Relaxed surfaces of Sc2GeN (P63/mmc)

Miller indices refer to the conventional cell with roughly a = 3.2 Å, c = 13.4 Å. A slab's termination, or an adsorbate's site, needn't be the most stable one. Unless it was free, the lattice is the bulk crystal's, which may come from another functional.

A (10-10) slab (8 Ge, 8 N and 16 Sc atoms), relaxed in PBEsol:
32
Lattice="3.1984 0 0 0 13.5301 0 0 0 26.9028" pbc="T T F"
Ge 1.599 3.383 7.799
Sc 0 1.188 8.458
Sc 0 5.577 8.458
N 1.599 0.019 9.306
N 1.599 6.746 9.306
Sc 0 7.97 10.209
Sc 0 12.325 10.209
Ge 0 3.383 10.253
Ge 1.599 10.148 11.084
Sc 1.599 1.208 11.163
Sc 1.599 5.557 11.163
N 0 6.783 12.06
N 0 13.512 12.06
Ge 1.599 3.383 12.951
Sc 1.599 7.984 12.982
Sc 1.599 12.311 12.982
Sc 0 1.219 13.921
Sc 0 5.546 13.921
Ge 0 10.148 13.952
N 1.599 0.018 14.843
N 1.599 6.747 14.843
Sc 0 7.973 15.739
Sc 0 12.322 15.739
Ge 0 3.383 15.819
Sc 1.599 1.205 16.693
Sc 1.599 5.56 16.693
Ge 1.599 10.148 16.65
N 0 6.784 17.597
N 0 13.511 17.597
Sc 1.599 7.953 18.445
Sc 1.599 12.342 18.445
Ge 0 10.148 19.103

A (20-21) slab (16 Ge, 16 N and 32 Sc atoms), relaxed in PBEsol with the first 28 atoms held:
64
Lattice="3.1984 0 0 1.5992 27.2015 0 0 0 27.7668" pbc="T T F"
Sc 1.599 18.52 11.583
Ge 1.599 2.707 11.821
N 3.198 12.896 11.936
Ge 1.599 23.084 12.05
Sc 1.599 7.271 12.288
Sc 3.198 0.447 12.518
N 3.198 19.625 12.624
Sc 1.599 11.603 12.731
Sc 3.198 4.779 12.961
Ge 1.599 16.167 13.198
N 3.198 26.355 13.313
Ge 3.198 9.343 13.428
Sc 1.599 20.731 13.666
Sc 3.198 13.907 13.895
N 1.599 5.884 14.002
Sc 1.599 25.062 14.109
Sc 3.198 18.238 14.339
Ge 3.198 2.425 14.576
N 1.599 12.614 14.691
Ge 3.198 22.802 14.806
Sc 3.198 6.989 15.043
Sc 1.599 0.165 15.273
N 1.599 19.343 15.38
Sc 3.198 11.321 15.487
Sc 1.599 4.497 15.716
Ge 3.198 15.884 15.954
N 1.599 26.073 16.069
Ge 1.599 9.061 16.184
Sc 3.198 5.299 7.635
Ge 1.599 16.706 8.04
N 1.599 6.357 8.469
Sc 3.198 14.449 8.468
Sc 3.198 18.833 8.906
Ge 3.198 2.937 9.096
N 1.599 13.204 9.199
Sc 3.198 7.527 9.534
Sc 1.599 0.727 9.806
N 1.599 19.906 9.875
Sc 3.198 11.897 9.978
Sc 1.599 5.028 10.251
Ge 3.198 16.456 10.462
Ge 1.599 9.624 10.606
N 1.599 26.683 10.55
Sc 3.198 21.017 10.914
Sc 1.599 14.207 11.165
N 3.198 6.178 11.254
Sc 3.198 25.363 11.343
Sc 3.198 20.469 16.4
Sc 1.599 13.63 16.648
N 3.198 5.697 16.719
Sc 3.198 24.76 16.841
Sc 1.599 17.964 17.087
Ge 1.599 2.194 17.18
N 3.198 12.331 17.443
Ge 1.599 22.525 17.54
Sc 1.599 6.673 17.737
Sc 1.599 27.083 17.99
N 3.198 19.082 18.12
Sc 1.599 11.085 18.172
Ge 3.198 8.824 18.599
N 3.198 25.793 18.792
Sc 1.599 20.154 19.086
Sc 1.599 24.548 19.533
Ge 3.198 22.288 19.954

A (10-11) slab (8 Ge, 8 N and 16 Sc atoms), relaxed in PBEsol with the first 13 atoms held:
32
Lattice="3.1984 0 0 1.5992 13.8107 0 0 0 26.6745" pbc="T T F"
N 1.599 12.7 11.294
Sc 1.599 4.521 11.505
Sc 3.198 11.334 11.957
Ge 1.599 9.015 12.425
N 3.198 5.517 12.651
Ge 1.599 2.018 12.877
Sc 1.599 13.51 13.345
Sc 1.599 6.512 13.797
N 3.198 12.144 14.008
Sc 3.198 3.965 14.218
Sc 1.599 10.778 14.671
Ge 3.198 8.46 15.139
N 1.599 4.961 15.365
Ge 1.599 3.004 7.756
Sc 3.198 0.733 7.991
N 3.198 13.237 8.611
Sc 3.198 5.037 8.82
Sc 1.599 11.88 9.282
N 1.599 5.94 9.92
Ge 3.198 9.514 9.851
Ge 3.198 2.56 10.174
Sc 1.599 0.269 10.653
Sc 3.198 7.052 10.975
Ge 3.198 1.449 15.667
Sc 3.198 12.926 16.077
Sc 3.198 6 16.474
N 1.599 11.53 16.725
Sc 1.599 3.439 16.936
Sc 3.198 10.218 17.343
Ge 1.599 7.955 17.851
N 3.198 4.495 18.113
Sc 1.599 5.459 19.052

A (21-30) slab (20 Ge, 20 N and 40 Sc atoms), relaxed in PBEsol with the first 32 atoms held:
80
Lattice="8.4621 0 0 0 13.5301 0 0 0 25.7181" pbc="T T F"
Sc 3.022 1.205 10.94
Sc 3.022 5.56 10.94
Ge 3.022 10.148 10.94
N 4.835 0 11.289
N 4.835 6.765 11.289
Ge 6.649 3.383 11.638
Sc 6.649 7.97 11.638
Sc 6.649 12.325 11.638
Sc 0 1.205 11.987
Sc 0 5.56 11.987
Ge 0 10.148 11.987
N 1.813 0 12.336
N 1.813 6.765 12.336
Ge 3.627 3.383 12.685
Sc 3.627 7.97 12.685
Sc 3.627 12.325 12.685
Sc 5.44 1.205 13.034
Sc 5.44 5.56 13.034
Ge 5.44 10.148 13.034
N 7.253 0 13.383
N 7.253 6.765 13.383
Ge 0.604 3.383 13.731
Sc 0.604 7.97 13.731
Sc 0.604 12.325 13.731
Sc 2.418 1.205 14.08
Sc 2.418 5.56 14.08
Ge 2.418 10.148 14.08
N 4.231 0 14.429
N 4.231 6.765 14.429
Ge 6.044 3.383 14.778
Sc 6.044 7.97 14.778
Sc 6.044 12.325 14.778
Ge 2.104 3.383 7.819
Sc 3.696 1.093 7.868
Sc 3.696 5.672 7.868
N 5.324 6.856 8.307
N 5.324 13.439 8.307
Sc 7.032 7.988 8.508
Sc 7.032 12.307 8.508
Sc 0.671 1.267 8.874
Ge 7.309 3.383 8.869
Sc 0.671 5.498 8.874
N 2.45 0.076 9.19
N 2.45 6.689 9.19
Ge 0.111 10.148 9.199
Ge 4.367 3.383 9.329
Sc 4.173 8 9.598
Sc 4.173 12.295 9.598
Ge 5.901 10.148 9.815
Sc 6.033 1.188 9.874
Sc 6.033 5.577 9.874
N 7.855 6.776 10.121
N 7.855 13.519 10.121
Sc 1.201 7.966 10.516
Sc 1.201 12.329 10.516
Ge 1.26 3.383 10.625
Ge 7.806 10.148 15.093
Sc 7.865 1.201 15.202
Sc 7.865 5.564 15.202
N 1.211 0.011 15.597
N 1.211 6.754 15.597
Sc 3.033 7.953 15.845
Sc 3.033 12.342 15.845
Ge 3.166 3.383 15.903
Sc 4.894 1.235 16.12
Sc 4.894 5.53 16.12
Ge 4.7 10.148 16.39
Ge 0.493 3.383 16.519
N 6.616 6.841 16.528
N 6.616 13.454 16.528
Sc 8.395 8.032 16.844
Ge 1.758 10.148 16.849
Sc 8.395 12.263 16.844
Sc 2.034 1.223 17.21
Sc 2.034 5.542 17.21
N 3.743 0.091 17.411
N 3.743 6.674 17.411
Sc 5.371 7.858 17.85
Ge 6.962 10.148 17.899
Sc 5.371 12.437 17.85
